Relaxed structures from a DFT study of Ag on Mo's site at the 1/2⟨111⟩ 71° mixed dislocation in Mo (Im-3m)

They can include metastable forms and reference structures, such as a clean host or a free molecule. Learned potentials proposed many of the starting structures, and made any amorphous part.

The defect in the dipole's cell (AgMo608), relaxed in PBEsol with the first 411 atoms held:
609
Lattice="37.2058 0 -0.4518 1.2365 31.0146 0.4354 0 0 8.1315" pbc="T T T"
Mo 25.064 1.937 -0.149
Mo 32.927 1.933 -0.083
Mo 28.993 4.07 -0.117
Mo 36.82 4.25 -0.085
Mo 21.181 4.267 -0.144
Mo 25.13 6.333 -0.12
Mo 32.86 6.316 -0.112
Mo 17.371 6.608 -0.111
Mo 28.992 8.49 -0.117
Mo 36.648 8.634 -0.127
Mo 21.357 8.67 -0.1
Mo 13.905 9.036 0.001
Mo 17.725 11.089 -0.047
Mo 14.124 13.567 0.037
Mo 17.855 15.637 0.018
Mo 10.41 11.468 0.111
Mo 10.399 15.875 0.106
Mo 6.924 9.01 0.228
Mo 6.688 13.537 0.182
Mo 22.271 30.952 0.219
Mo 3.434 6.584 0.337
Mo 3.089 11.046 0.273
Mo 30.23 30.675 0.32
Mo 3.693 2.279 0.429
Mo 7.634 4.643 0.438
Mo 38.205 30.953 0.424
Mo 7.77 0.3 0.521
Mo 15.705 0.194 0.643
Mo 11.747 2.535 0.604
Mo 19.779 2.158 0.719
Mo 15.888 4.507 0.737
Mo 11.963 6.821 0.708
Mo 27.685 1.873 0.775
Mo 35.569 2.031 0.842
Mo 31.592 4.093 0.797
Mo 23.794 4.17 0.767
Mo 27.705 6.286 0.785
Mo 35.445 6.386 0.794
Mo 19.969 6.503 0.786
Mo 31.546 8.502 0.784
Mo 23.896 8.584 0.795
Mo 16.336 8.886 0.841
Mo 20.198 10.967 0.831
Mo 16.582 13.432 0.902
Mo 5.072 28.987 0.946
Mo 9.275 9.206 1.041
Mo 12.848 11.391 0.952
Mo 9.16 13.642 1.036
Mo 12.898 15.846 0.98
Mo 16.654 17.957 0.961
Mo 9.136 18.08 1.014
Mo 5.331 20.204 1.024
Mo 12.914 20.298 0.997
Mo 16.745 22.435 0.993
Mo 9.094 22.517 1.004
Mo 5.196 24.632 0.994
Mo 12.935 24.733 1.003
Mo 16.847 26.849 1.021
Mo 9.049 26.926 0.991
Mo 12.955 29.146 1.013
Mo 5.542 11.198 1.137
Mo 5.418 15.718 1.07
Mo 20.862 28.861 1.069
Mo 24.936 30.825 1.146
Mo 6.079 6.699 1.244
Mo 1.978 8.735 1.219
Mo 2.253 4.361 1.279
Mo 32.871 30.719 1.268
Mo 2.436 0.066 1.365
Mo 6.379 2.417 1.367
Mo 36.948 28.74 1.36
Mo 10.411 0.344 1.469
Mo 10.405 4.759 1.465
Mo 18.37 0.067 1.57
Mo 22.428 2.039 1.639
Mo 14.434 2.425 1.569
Mo 30.302 1.872 1.702
Mo 26.396 4.1 1.68
Mo 34.199 4.157 1.712
Mo 18.549 4.379 1.656
Mo 30.28 6.28 1.691
Mo 22.553 6.41 1.687
Mo 14.726 6.717 1.691
Mo 26.442 8.519 1.693
Mo 34.1 8.553 1.686
Mo 18.83 8.77 1.719
Mo 22.694 10.862 1.719
Mo 15.277 11.234 1.798
Mo 19.039 13.299 1.776
Mo 19.135 17.845 1.843
Mo 11.562 9.219 1.891
Mo 11.65 13.653 1.893
Mo 7.902 15.827 1.942
Mo 15.384 15.757 1.855
Mo 11.649 18.09 1.903
Mo 15.437 20.244 1.889
Mo 7.852 20.278 1.916
Mo 19.283 22.349 1.888
Mo 3.993 22.384 1.915
Mo 11.648 22.529 1.905
Mo 7.78 24.703 1.9
Mo 15.511 24.686 1.909
Mo 3.821 26.769 1.873
Mo 19.46 26.752 1.932
Mo 11.648 26.949 1.905
Mo 7.714 29.086 1.871
Mo 15.577 29.082 1.937
Mo 7.973 11.368 1.982
Mo 4.231 13.387 2.03
Mo 4.138 17.908 1.959
Mo 23.527 28.731 1.992
Mo 0.83 6.478 2.149
Mo 4.482 8.855 2.097
Mo 0.609 10.919 2.105
Mo 27.591 30.718 2.084
Mo 1.02 2.149 2.216
Mo 4.919 4.491 2.198
Mo 8.834 6.815 2.218
Mo 35.532 30.827 2.206
Mo 5.109 0.192 2.293
Mo 9.07 2.532 2.331
Mo 13.05 0.301 2.416
Mo 17.114 2.289 2.507
Mo 13.177 4.653 2.495
Mo 25.064 1.937 2.562
Mo 32.927 1.933 2.628
Mo 28.993 4.07 2.593
Mo 36.82 4.25 2.625
Mo 21.181 4.267 2.567
Mo 25.13 6.333 2.59
Mo 32.86 6.316 2.599
Mo 17.371 6.608 2.6
Mo 28.992 8.49 2.594
Mo 36.648 8.634 2.584
Mo 21.357 8.67 2.61
Mo 13.905 9.036 2.712
Mo 17.725 11.089 2.663
Mo 14.124 13.567 2.748
Mo 17.855 15.637 2.729
Mo 2.414 28.87 2.735
Mo 10.41 11.467 2.822
Mo 10.399 15.875 2.816
Mo 6.629 18.014 2.839
Mo 14.158 18.044 2.789
Mo 17.947 20.157 2.78
Mo 10.383 20.311 2.812
Mo 6.541 22.465 2.813
Mo 14.199 22.5 2.805
Mo 18.088 24.609 2.811
Mo 10.36 24.739 2.807
Mo 6.441 26.862 2.786
Mo 14.244 26.919 2.819
Mo 10.339 29.147 2.796
Mo 6.924 9.01 2.939
Mo 6.688 13.537 2.893
Mo 18.212 28.98 2.86
Mo 22.271 30.952 2.93
Mo 3.434 6.584 3.047
Mo 3.089 11.046 2.983
Mo 30.23 30.675 3.031
Mo 3.693 2.279 3.139
Mo 7.634 4.643 3.148
Mo 38.205 30.953 3.135
Mo 7.77 0.3 3.232
Mo 11.747 2.535 3.315
Mo 15.705 0.194 3.353
Mo 19.779 2.158 3.43
Mo 15.888 4.507 3.448
Mo 11.963 6.821 3.419
Mo 27.685 1.873 3.485
Mo 31.592 4.093 3.508
Mo 23.794 4.17 3.477
Mo 27.705 6.286 3.495
Mo 35.445 6.386 3.505
Mo 19.969 6.503 3.497
Mo 31.546 8.502 3.495
Mo 23.896 8.584 3.505
Mo 20.198 10.967 3.542
Mo 35.569 2.031 3.553
Mo 16.336 8.886 3.552
Mo 16.582 13.432 3.612
Mo 12.848 11.391 3.662
Mo 9.16 13.642 3.746
Mo 12.898 15.846 3.691
Mo 16.654 17.957 3.672
Mo 9.136 18.08 3.725
Mo 5.331 20.204 3.735
Mo 12.914 20.298 3.707
Mo 16.745 22.435 3.704
Mo 9.094 22.517 3.714
Mo 5.196 24.632 3.704
Mo 12.935 24.733 3.714
Mo 16.847 26.849 3.732
Mo 9.049 26.926 3.701
Mo 5.072 28.987 3.657
Mo 12.955 29.146 3.724
Mo 9.274 9.205 3.752
Mo 5.542 11.198 3.848
Mo 5.418 15.718 3.78
Mo 20.862 28.861 3.78
Mo 1.978 8.735 3.929
Mo 24.936 30.825 3.857
Mo 2.253 4.361 3.99
Mo 6.079 6.699 3.954
Mo 32.871 30.719 3.978
Mo 2.436 0.066 4.075
Mo 6.379 2.417 4.078
Mo 36.948 28.74 4.071
Mo 10.411 0.344 4.179
Mo 10.405 4.759 4.176
Mo 18.37 0.067 4.28
Mo 22.428 2.039 4.349
Mo 14.434 2.425 4.279
Mo 30.302 1.872 4.413
Mo 26.396 4.1 4.39
Mo 34.199 4.157 4.423
Mo 18.549 4.379 4.367
Mo 30.28 6.28 4.402
Mo 22.553 6.41 4.398
Mo 14.726 6.717 4.402
Mo 26.442 8.519 4.404
Mo 34.1 8.553 4.396
Mo 18.83 8.77 4.429
Mo 22.694 10.862 4.429
Mo 15.277 11.234 4.509
Mo 19.039 13.299 4.487
Mo 11.562 9.219 4.602
Mo 11.65 13.653 4.603
Mo 15.384 15.757 4.565
Mo 19.135 17.845 4.553
Mo 11.649 18.09 4.613
Mo 15.437 20.244 4.6
Mo 7.852 20.278 4.627
Mo 19.283 22.349 4.599
Mo 3.993 22.384 4.626
Mo 11.648 22.529 4.616
Mo 7.78 24.703 4.61
Mo 15.511 24.686 4.619
Mo 3.821 26.769 4.584
Mo 19.46 26.752 4.642
Mo 11.648 26.949 4.616
Mo 7.714 29.086 4.581
Mo 15.577 29.082 4.647
Mo 7.973 11.368 4.693
Mo 4.231 13.387 4.741
Mo 7.902 15.827 4.653
Mo 4.138 17.908 4.669
Mo 23.527 28.731 4.703
Mo 4.482 8.855 4.808
Mo 0.609 10.919 4.816
Mo 27.591 30.718 4.794
Mo 1.02 2.149 4.926
Mo 4.919 4.491 4.909
Mo 0.83 6.478 4.86
Mo 8.834 6.815 4.928
Mo 35.532 30.827 4.917
Mo 5.109 0.192 5.004
Mo 9.07 2.532 5.041
Mo 13.05 0.301 5.126
Mo 17.114 2.289 5.218
Mo 13.177 4.653 5.205
Mo 25.064 1.937 5.272
Mo 32.927 1.933 5.338
Mo 28.993 4.07 5.304
Mo 36.82 4.25 5.336
Mo 21.181 4.267 5.277
Mo 25.13 6.333 5.301
Mo 32.86 6.316 5.309
Mo 17.371 6.608 5.31
Mo 28.992 8.49 5.304
Mo 36.648 8.634 5.294
Mo 21.357 8.67 5.321
Mo 13.905 9.036 5.422
Mo 17.725 11.089 5.374
Mo 17.855 15.637 5.439
Mo 2.414 28.87 5.445
Mo 10.41 11.467 5.532
Mo 14.124 13.567 5.459
Mo 10.399 15.875 5.527
Mo 14.158 18.044 5.5
Mo 17.947 20.157 5.49
Mo 10.383 20.311 5.522
Mo 6.541 22.465 5.524
Mo 14.199 22.5 5.516
Mo 18.088 24.609 5.522
Mo 10.36 24.739 5.518
Mo 6.441 26.862 5.497
Mo 14.244 26.919 5.529
Mo 10.339 29.147 5.507
Mo 6.924 9.01 5.649
Mo 6.688 13.537 5.603
Mo 6.629 18.014 5.55
Mo 18.212 28.98 5.57
Mo 22.271 30.952 5.64
Mo 3.089 11.046 5.694
Mo 30.23 30.675 5.741
Mo 3.693 2.279 5.85
Mo 3.434 6.584 5.758
Mo 38.205 30.953 5.845
Mo 7.77 0.3 5.942
Mo 7.634 4.642 5.859
Mo 11.747 2.535 6.025
Mo 15.705 0.194 6.064
Mo 19.779 2.158 6.14
Mo 11.963 6.821 6.129
Mo 27.685 1.873 6.196
Mo 31.592 4.093 6.218
Mo 23.794 4.17 6.188
Mo 15.888 4.507 6.158
Mo 27.705 6.286 6.206
Mo 35.445 6.386 6.215
Mo 19.969 6.503 6.207
Mo 31.546 8.502 6.205
Mo 23.896 8.584 6.216
Mo 35.569 2.031 6.263
Mo 16.336 8.886 6.262
Mo 20.198 10.967 6.252
Mo 16.582 13.432 6.323
Mo 12.848 11.39 6.373
Mo 12.898 15.846 6.401
Mo 16.654 17.957 6.382
Mo 9.136 18.08 6.435
Mo 5.331 20.204 6.445
Mo 12.914 20.298 6.418
Mo 16.745 22.435 6.415
Mo 9.094 22.517 6.425
Mo 5.196 24.632 6.415
Mo 12.935 24.733 6.424
Mo 16.847 26.849 6.442
Mo 9.049 26.926 6.412
Mo 5.072 28.987 6.367
Mo 12.955 29.146 6.434
Mo 9.274 9.206 6.463
Mo 9.16 13.642 6.457
Mo 5.418 15.718 6.491
Mo 20.862 28.861 6.49
Mo 1.978 8.735 6.64
Mo 5.542 11.198 6.558
Mo 24.936 30.826 6.567
Mo 2.253 4.361 6.7
Mo 6.079 6.699 6.665
Mo 32.871 30.719 6.689
Mo 2.436 0.066 6.786
Mo 6.379 2.417 6.789
Mo 36.948 28.74 6.781
Mo 10.411 0.344 6.89
Mo 10.405 4.758 6.887
Mo 18.37 0.067 6.991
Mo 14.434 2.425 6.99
Mo 30.302 1.872 7.124
Mo 22.428 2.039 7.06
Mo 26.396 4.1 7.101
Mo 34.199 4.157 7.134
Mo 18.549 4.379 7.078
Mo 30.28 6.28 7.113
Mo 22.553 6.41 7.109
Mo 14.726 6.717 7.113
Mo 26.442 8.519 7.115
Mo 34.1 8.553 7.107
Mo 18.83 8.77 7.14
Mo 22.694 10.862 7.14
Mo 15.277 11.234 7.22
Mo 19.039 13.299 7.198
Mo 11.562 9.219 7.313
Mo 11.65 13.653 7.314
Mo 15.384 15.757 7.276
Mo 19.135 17.845 7.264
Mo 11.649 18.09 7.324
Mo 15.437 20.244 7.311
Mo 7.852 20.278 7.338
Mo 19.283 22.349 7.31
Mo 3.993 22.384 7.337
Mo 11.648 22.529 7.327
Mo 7.78 24.703 7.321
Mo 15.511 24.686 7.33
Mo 3.821 26.769 7.295
Mo 11.648 26.949 7.327
Mo 7.714 29.086 7.292
Mo 7.973 11.368 7.404
Mo 7.902 15.827 7.364
Mo 4.138 17.908 7.38
Mo 19.46 26.752 7.353
Mo 23.527 28.731 7.413
Mo 15.577 29.082 7.358
Mo 4.482 8.855 7.519
Mo 0.609 10.919 7.527
Mo 4.231 13.387 7.452
Mo 27.591 30.718 7.504
Mo 1.02 2.149 7.637
Mo 4.919 4.491 7.62
Mo 0.83 6.478 7.571
Mo 8.834 6.815 7.639
Mo 35.532 30.827 7.627
Mo 5.109 0.192 7.715
Mo 13.05 0.301 7.837
Mo 9.07 2.532 7.752
Mo 17.114 2.289 7.929
Mo 13.177 4.653 7.916
Mo 14.158 18.044 8.211
Mo 17.947 20.157 8.201
Mo 10.383 20.311 8.233
Mo 6.541 22.465 8.235
Mo 14.199 22.5 8.227
Mo 18.088 24.609 8.233
Mo 10.36 24.739 8.229
Mo 6.441 26.862 8.208
Mo 14.244 26.919 8.24
Mo 2.414 28.87 8.156
Mo 10.339 29.147 8.218
Mo 6.629 18.014 8.261
Mo 18.212 28.98 8.281
Mo 36.503 13.111 -0.171
Mo 32.789 10.74 -0.128
Mo 25.203 10.774 -0.101
Mo 28.992 12.929 -0.115
Mo 21.506 13.174 -0.054
Mo 32.738 15.189 -0.149
Mo 25.259 15.265 -0.068
Mo 28.966 17.313 -0.084
Mo 21.603 17.72 0.011
Mo 25.363 19.786 -0.004
Mo 21.811 22.249 0.07
Mo 25.915 24.299 0.094
Mo 22.092 26.64 0.132
Mo 2.95 15.581 0.201
Mo 26.206 28.595 0.219
Mo 30.236 26.259 0.322
Mo 34.262 28.603 0.421
Mo 34.56 24.32 0.545
Mo 35.221 15.3 0.72
Mo 31.469 17.406 0.734
Mo 35.116 19.822 0.662
Mo 31.364 21.764 0.732
Mo 27.726 10.719 0.792
Mo 35.31 10.815 0.765
Mo 31.506 12.938 0.775
Mo 23.986 13.062 0.827
Mo 27.737 15.158 0.812
Mo 27.831 19.631 0.805
Mo 20.32 15.509 0.893
Mo 24.062 17.587 0.886
Mo 24.307 22.133 0.946
Mo 20.443 20.052 0.957
Mo 1.459 22.285 1.023
Mo 20.671 24.516 1.002
Mo 1.184 26.657 0.961
Mo 1.667 17.775 1.084
Mo 28.651 24.225 1.091
Mo 24.752 26.513 1.051
Mo 1.772 13.242 1.159
Mo 28.894 28.485 1.184
Mo 33.007 26.375 1.351
Mo 37.556 19.973 1.522
Mo 37.207 24.435 1.453
Mo 37.69 15.438 1.59
Mo 33.954 17.475 1.615
Mo 33.711 22.019 1.566
Mo 30.257 10.707 1.687
Mo 26.481 12.972 1.713
Mo 34.012 13.004 1.659
Mo 30.243 15.139 1.686
Mo 30.238 19.549 1.716
Mo 22.787 15.382 1.769
Mo 26.518 17.455 1.751
Mo 22.915 19.931 1.833
Mo 26.737 21.985 1.788
Mo 23.269 24.411 1.899
Mo 27.462 26.373 2.009
Mo 31.57 28.487 2.167
Mo 31.803 24.19 2.275
Mo 35.724 26.529 2.3
Mo 36.158 22.163 2.404
Mo 36.505 13.11 2.539
Mo 36.41 17.633 2.471
Mo 32.672 19.649 2.526
Mo 32.788 10.738 2.581
Mo 25.204 10.776 2.609
Mo 28.99 12.927 2.595
Mo 32.733 15.202 2.552
Mo 25.257 15.259 2.641
Mo 28.991 17.359 2.607
Mo 29.083 21.809 2.609
Mo 21.506 13.175 2.656
Mo 21.601 17.718 2.72
Mo 25.378 19.786 2.692
Mo 2.824 20.099 2.846
Mo 21.81 22.25 2.778
Mo 25.916 24.305 2.805
Mo 2.605 24.54 2.802
Mo 22.092 26.64 2.842
Mo 2.95 15.581 2.911
Mo 26.207 28.593 2.931
Mo 30.236 26.259 3.034
Mo 34.262 28.601 3.132
Mo 34.561 24.324 3.259
Mo 35.222 15.298 3.432
Mo 35.085 19.82 3.372
Mo 27.727 10.718 3.504
Mo 35.309 10.815 3.476
Mo 31.506 12.936 3.486
Mo 23.984 13.062 3.539
Mo 27.747 15.183 3.523
Mo 31.481 17.369 3.462
Mo 27.79 19.627 3.539
Mo 31.365 21.821 3.458
Mo 20.321 15.509 3.605
Mo 24.06 17.589 3.596
Mo 20.445 20.051 3.668
Mo 24.306 22.133 3.657
Mo 1.458 22.285 3.735
Mo 20.672 24.515 3.713
Mo 1.183 26.657 3.672
Mo 1.666 17.774 3.796
Mo 28.681 24.184 3.798
Mo 24.751 26.513 3.762
Mo 1.771 13.242 3.869
Mo 28.895 28.483 3.896
Mo 33.01 26.384 4.057
Mo 37.553 19.973 4.229
Mo 37.208 24.435 4.164
Mo 37.69 15.437 4.3
Mo 33.952 17.484 4.318
Mo 30.224 19.547 4.35
Mo 33.718 22.011 4.271
Mo 30.258 10.708 4.397
Mo 26.482 12.974 4.421
Mo 34.013 13.001 4.367
Mo 30.239 15.139 4.39
Mo 22.786 15.383 4.479
Mo 26.516 17.445 4.453
Mo 22.912 19.931 4.541
Mo 26.743 21.994 4.494
Mo 23.27 24.412 4.609
Mo 27.465 26.365 4.715
Mo 31.571 28.488 4.879
Mo 31.833 24.23 4.982
Mo 35.723 26.529 5.012
Mo 36.158 22.164 5.115
Mo 36.408 17.631 5.181
Mo 32.789 10.739 5.293
Mo 25.204 10.776 5.32
Mo 28.99 12.928 5.306
Mo 36.504 13.11 5.251
Mo 32.745 15.178 5.263
Mo 29.003 17.395 5.335
Mo 32.631 19.651 5.26
Mo 29.083 21.749 5.334
Mo 21.505 13.174 5.367
Mo 25.257 15.262 5.354
Mo 21.6 17.719 5.432
Mo 25.347 19.788 5.401
Mo 21.809 22.25 5.49
Mo 25.916 24.302 5.518
Mo 2.606 24.541 5.513
Mo 2.951 15.58 5.622
Mo 2.826 20.1 5.557
Mo 22.091 26.64 5.553
Mo 26.207 28.595 5.641
Mo 30.235 26.259 5.745
Mo 34.262 28.603 5.844
Mo 34.562 24.318 5.97
Mo 35.219 15.303 6.141
Mo 35.1 19.821 6.067
Mo 27.726 10.72 6.213
Mo 35.311 10.813 6.186
Mo 31.504 12.939 6.196
Mo 23.986 13.062 6.249
Mo 27.742 15.169 6.224
Mo 31.505 17.324 6.155
Mo 27.718 19.623 6.229
Mo 31.386 21.873 6.159
Mo 20.321 15.509 6.315
Mo 24.061 17.587 6.306
Mo 20.442 20.052 6.379
Mo 24.307 22.133 6.366
Mo 1.457 22.284 6.444
Mo 20.672 24.515 6.423
Mo 1.183 26.657 6.382
Mo 1.664 17.776 6.505
Mo 28.679 24.191 6.488
Mo 24.752 26.513 6.472
Mo 1.771 13.242 6.579
Mo 28.894 28.482 6.605
Mo 33.009 26.38 6.774
Mo 37.552 19.972 6.94
Mo 37.208 24.436 6.874
Mo 37.692 15.437 7.01
Mo 33.955 17.481 7.031
Mo 33.717 22.004 6.984
Mo 30.257 10.707 7.108
Mo 26.482 12.975 7.131
Mo 34.012 13.004 7.08
Mo 30.241 15.136 7.103
Ag 30.23 19.543 7.1
Mo 22.785 15.381 7.191
Mo 26.515 17.451 7.169
Mo 26.736 21.978 7.206
Mo 22.916 19.93 7.254
Mo 23.269 24.412 7.32
Mo 27.462 26.37 7.423
Mo 31.572 28.486 7.59
Mo 31.804 24.197 7.716
Mo 35.723 26.528 7.723
Mo 36.157 22.163 7.825
Mo 36.409 17.631 7.892
Mo 32.743 19.647 7.967
Mo 29.059 21.861 8.038
Mo 2.605 24.54 8.224
Mo 2.828 20.1 8.267
